Relaxed structures: Bi2Te2Se on MoSe2

In the stack, the two sheets are strained by up to about 3% to share a cell.

The stack (Bi8Mo7Se18Te8), relaxed in r2SCAN+rVV10:
41
Lattice="8.664 0 0 4.332 7.5032 0 0 0 28.1548" pbc="T T F"
Se 3.711 0.713 6.99
Se 9.285 1.788 6.986
Se 6.189 2.861 6.989
Se 3.093 3.93 6.991
Se 8.663 5.004 6.988
Se 5.572 6.069 6.988
Se 11.135 7.145 6.984
Mo 4.332 7.501 8.648
Mo 5.567 1.076 8.656
Mo 2.477 2.143 8.661
Mo 8.048 3.217 8.659
Mo 4.949 4.285 8.662
Mo 10.518 5.359 8.66
Mo 7.425 6.43 8.665
Se 3.713 0.714 10.338
Se 9.285 1.776 10.32
Se 6.196 2.858 10.332
Se 3.09 3.932 10.338
Se 8.665 5.002 10.341
Se 5.56 6.071 10.328
Se 11.139 7.155 10.316
Te 4.638 2.671 13.925
Te 8.969 2.683 13.935
Te 6.819 6.426 13.928
Te 11.14 6.408 13.94
Bi 0.312 0.169 15.683
Bi 4.638 0.17 15.681
Bi 2.477 3.922 15.685
Bi 6.809 3.922 15.68
Se 2.479 1.416 17.531
Se 6.815 1.423 17.53
Se 4.643 5.177 17.531
Se 8.975 5.174 17.533
Bi 4.642 2.671 19.387
Bi 8.972 2.671 19.385
Bi 6.808 6.424 19.384
Bi 11.141 6.422 19.385
Te 0.31 0.17 21.129
Te 4.642 0.171 21.129
Te 2.477 3.922 21.129
Te 6.808 3.921 21.129
